Relaxed structures: P4/mmm FePt(100) on P42/nmc HfO2(001)

5 cells of FePt(100) on 4 of HfO2(001), with [001] along [100]; the film is strained by +4.5% and −3.9% in the plane and −0.4% along its normal. The learned potential PET-MAD placed the film on the substrate, for up to three pairs of terminations. DFT then relaxed up to 6 Å on each side of the interface, with the rest of the substrate held and the rest of the film rigid, and the same atoms of each slab alone.

The interface (25 Fe, 28 Hf, 56 O and 25 Pt atoms), relaxed in r2SCAN+rVV10:
134
Lattice="3.5642 0 0 0 14.2569 0 0 0 44.8" pbc="T T F"
O 1.755 0.008 6.883
O 1.755 3.572 6.883
O 1.755 7.136 6.883
O 1.755 10.7 6.883
Hf 1.76 1.789 7.827
Hf 1.76 5.354 7.827
Hf 1.76 8.918 7.827
Hf 1.76 12.482 7.827
O 3.543 1.791 8.761
O 3.543 5.355 8.761
O 3.543 8.92 8.761
O 3.543 12.484 8.761
O 1.761 0.007 9.492
O 1.761 3.571 9.492
O 1.761 7.135 9.492
O 1.761 10.699 9.492
Hf 3.541 0.001 10.465
Hf 3.541 3.565 10.465
Hf 3.541 7.129 10.465
Hf 3.541 10.693 10.465
O 3.56 1.783 11.464
O 3.56 5.347 11.464
O 3.56 8.911 11.464
O 3.56 12.476 11.464
O 1.784 0 12.062
O 1.784 3.564 12.062
O 1.784 7.129 12.062
O 1.784 10.693 12.062
Hf 1.782 1.782 13.075
Hf 1.782 5.346 13.075
Hf 1.782 8.911 13.075
Hf 1.782 12.475 13.075
O 0 1.782 14.113
O 0 5.346 14.113
O 0 8.911 14.113
O 0 12.475 14.113
O 1.782 0 14.613
O 1.782 3.564 14.613
O 1.782 7.128 14.613
O 1.782 10.693 14.613
Hf 0 0 15.651
Hf 0 3.564 15.651
Hf 0 7.128 15.651
Hf 0 10.693 15.651
O 0 1.782 16.689
O 0 5.346 16.689
O 0 8.911 16.689
O 0 12.475 16.689
O 1.782 0 17.189
O 1.782 3.564 17.189
O 1.782 7.128 17.189
O 1.782 10.693 17.189
Hf 1.782 1.782 18.227
Hf 1.782 5.346 18.227
Hf 1.782 8.911 18.227
Hf 1.782 12.475 18.227
O 0 1.799 19.243
O 0 5.343 19.243
O 0 8.914 19.262
O 0 12.486 19.261
O 1.785 0.004 19.798
O 1.784 3.571 19.792
O 1.785 7.139 19.796
O 1.784 10.7 19.828
Hf 0 3.567 20.789
Hf 0.001 7.162 20.824
Hf 0.001 14.229 20.823
Hf 3.562 10.694 20.854
O 0.019 1.78 21.791
O 0.018 5.355 21.791
O 0.019 8.932 21.86
O 0.018 12.459 21.859
O 1.803 0.014 22.408
O 1.804 3.566 22.418
O 1.803 7.12 22.404
O 1.806 10.694 22.498
Hf 1.8 1.783 23.347
Hf 1.801 5.352 23.349
Hf 1.803 8.891 23.467
Hf 1.804 12.497 23.466
O 0.018 2.023 24.305
O 0.019 5.094 24.303
O 0.02 8.175 24.279
O 0.022 13.202 24.282
Fe 0.022 0.551 25.814
Fe 0.02 3.562 25.837
Fe 0.022 6.572 25.801
Fe 0.022 9.454 25.813
Fe 0.022 11.917 25.81
Pt 1.802 2.109 27.02
Pt 1.802 5.012 27.02
Pt 1.803 7.869 27.083
Pt 1.803 13.503 27.082
Pt 1.804 10.687 27.159
Fe 0.021 0.701 28.422
Fe 0.021 3.56 28.391
Fe 0.021 6.416 28.431
Fe 0.021 9.256 28.54
Fe 0.021 12.116 28.541
Pt 1.803 2.141 29.814
Pt 1.803 4.976 29.815
Pt 1.803 7.821 29.842
Pt 1.803 13.554 29.84
Pt 1.804 10.687 29.862
Fe 0.021 0.707 31.201
Fe 0.021 3.559 31.201
Fe 0.021 6.41 31.201
Fe 0.021 9.261 31.201
Fe 0.021 12.113 31.201
Pt 1.803 2.133 32.56
Pt 1.803 4.984 32.56
Pt 1.803 7.836 32.56
Pt 1.803 10.687 32.56
Pt 1.803 13.538 32.56
Fe 0.021 0.707 33.918
Fe 0.021 3.559 33.918
Fe 0.021 6.41 33.918
Fe 0.021 9.261 33.918
Fe 0.021 12.113 33.918
Pt 1.803 2.133 35.277
Pt 1.803 4.984 35.277
Pt 1.803 7.836 35.277
Pt 1.803 10.687 35.277
Pt 1.803 13.538 35.277
Fe 0.021 0.707 36.636
Fe 0.021 3.559 36.636
Fe 0.021 6.41 36.636
Fe 0.021 9.261 36.636
Fe 0.021 12.113 36.636
Pt 1.803 2.133 37.995
Pt 1.803 4.984 37.995
Pt 1.803 7.836 37.995
Pt 1.803 10.687 37.995
Pt 1.803 13.538 37.995

The strained slab of P4/mmm FePt(100) alone (25 Fe and 25 Pt atoms), relaxed in r2SCAN+rVV10:
50
Lattice="3.5642 0 0 0 14.2569 0 0 0 25.6" pbc="T T F"
Fe 0.029 0.706 6.867
Fe 0.029 3.553 6.868
Fe 0.029 6.411 6.868
Fe 0.029 9.257 6.868
Fe 0.029 12.115 6.868
Pt 1.811 2.128 7.948
Pt 1.811 4.981 7.944
Pt 1.811 7.834 7.949
Pt 1.811 10.687 7.944
Pt 1.811 13.541 7.948
Fe 0.029 3.557 9.348
Fe 0.029 6.407 9.348
Fe 0.029 9.262 9.348
Fe 0.029 12.111 9.348
Fe 0.029 0.706 9.351
Pt 1.811 2.132 10.74
Pt 1.811 4.983 10.74
Pt 1.811 7.834 10.739
Pt 1.811 10.686 10.74
Pt 1.811 13.537 10.74
Fe 0.029 0.706 12.121
Fe 0.029 3.557 12.121
Fe 0.029 6.409 12.121
Fe 0.029 9.26 12.121
Fe 0.029 12.111 12.121
Pt 1.811 2.131 13.479
Pt 1.811 4.983 13.479
Pt 1.811 7.834 13.479
Pt 1.811 10.686 13.479
Pt 1.811 13.537 13.479
Fe 0.029 0.706 14.838
Fe 0.029 3.557 14.838
Fe 0.029 6.409 14.838
Fe 0.029 9.26 14.838
Fe 0.029 12.111 14.838
Pt 1.811 2.131 16.197
Pt 1.811 4.983 16.197
Pt 1.811 7.834 16.197
Pt 1.811 10.686 16.197
Pt 1.811 13.537 16.197
Fe 0.029 0.706 17.556
Fe 0.029 3.557 17.556
Fe 0.029 6.409 17.556
Fe 0.029 9.26 17.556
Fe 0.029 12.111 17.556
Pt 1.811 2.131 18.914
Pt 1.811 4.983 18.914
Pt 1.811 7.834 18.914
Pt 1.811 10.686 18.914
Pt 1.811 13.537 18.914
